Relaxed structures: I4/mmm In(001) on Pm-3m MgAu(100)

1 cell of In(001) on 1 of MgAu(100), with [010] along [010]; the film is strained by −1.6% and −1.6% in the plane and +3.8% along its normal. The learned potential PET-MAD placed the film on the substrate, for up to three pairs of terminations. DFT then relaxed up to 6 Å on each side of the interface, with the rest of the substrate held and the rest of the film rigid, and the same atoms of each slab alone.

The interface (4 Au, 5 In and 4 Mg atoms), relaxed in r2SCAN+rVV10:
13
Lattice="3.2533 0 0 0 3.2533 0 0 0 35.84" pbc="T T F"
Mg 3.25 0.001 6.552
Au 1.626 1.627 8.027
Mg 3.252 0.002 9.722
Au 1.627 1.627 11.324
Mg 0.019 0 12.937
Au 1.661 1.626 14.544
Mg 0.05 3.252 16.155
Au 1.691 1.625 17.752
In 0.07 3.252 19.585
In 0.574 1.624 22.262
In 2.678 3.25 24.819
In 1.051 1.615 27.223
In 2.678 3.245 29.637

The slab of Pm-3m MgAu(100) alone (4 Au and 4 Mg atoms), relaxed in r2SCAN+rVV10:
8
Lattice="3.2533 0 0 0 3.2533 0 0 0 25.6" pbc="T T F"
Mg 3.25 0.001 7.206
Au 1.626 1.627 8.681
Mg 3.252 0.002 10.376
Au 1.627 1.627 11.978
Mg 0 0 13.603
Au 1.627 1.626 15.188
Mg 0.001 3.252 16.885
Au 1.628 1.625 18.36

The strained slab of I4/mmm In(001) alone (5 In atoms), relaxed in r2SCAN+rVV10:
5
Lattice="3.2533 0 0 0 3.2533 0 0 0 23.04" pbc="T T F"
In 2.822 3.239 6.452
In 1.196 1.612 9.014
In 2.825 3.241 11.519
In 1.198 1.606 13.923
In 2.824 3.236 16.338

The interface (4 Au, 5 In and 4 Mg atoms), relaxed in r2SCAN+rVV10:
13
Lattice="3.2533 0 0 0 3.2533 0 0 0 38.4" pbc="T T F"
Au 1.624 1.624 7.684
Mg 3.251 3.252 9.147
Au 1.627 1.628 10.854
Mg 0 0 12.461
Au 1.604 1.64 14.066
Mg 3.214 0.023 15.674
Au 1.57 1.659 17.311
Mg 3.186 0.035 18.879
In 1.563 1.629 21.135
In 0.671 2.772 23.86
In 2.137 1.253 26.349
In 0.51 2.871 28.753
In 2.136 1.248 31.168

The slab of Pm-3m MgAu(100) alone (4 Au and 4 Mg atoms), relaxed in r2SCAN+rVV10:
8
Lattice="3.2533 0 0 0 3.2533 0 0 0 25.6" pbc="T T F"
Au 1.624 1.624 7.205
Mg 3.251 3.252 8.669
Au 1.627 1.628 10.376
Mg 0 0 11.983
Au 1.627 1.626 13.601
Mg 0.001 3.252 15.216
Au 1.627 1.625 16.887
Mg 0.001 3.252 18.34
